Relaxed crystal structures

LiTlO2 (P3m1), relaxed in r2SCAN:
{"group": "P3m1", "cell": {"a": 3.349, "c": 5.306}, "sites": [["Tl", "1a", 0, 0, 0], ["O", "1b", "1/3", "2/3", 0.2068], ["Li", "1b", "1/3", "2/3", 0.5589], ["O", "1c", "2/3", "1/3", 0.7421]]}

LiTlO2 (P-4m2), relaxed in r2SCAN:
{"group": "P-4m2", "cell": {"a": 3.65, "c": 3.888}, "sites": [["Li", "1a", 0, 0, 0], ["Tl", "1c", 0.5, 0.5, 0.5], ["O", "2g", 0, 0.5, 0.201]]}

HgZnO2 (I-4m2), relaxed in r2SCAN:
{"group": "I-4m2", "cell": {"a": 3.294, "c": 12.071}, "sites": [["Zn", "2a", 0, 0, 0], ["Hg", "2c", 0, 0.5, 0.25], ["O", "4f", 0, 0.5, 0.0868]]}

LiTlO2 (P3m1), relaxed in r2SCAN:
{"group": "P3m1", "cell": {"a": 3.486, "c": 5.394}, "sites": [["Tl", "1b", "1/3", "2/3", 0], ["O", "1b", "1/3", "2/3", 0.3808], ["Li", "1c", "2/3", "1/3", 0.4715], ["O", "1c", "2/3", "1/3", 0.8323]]}
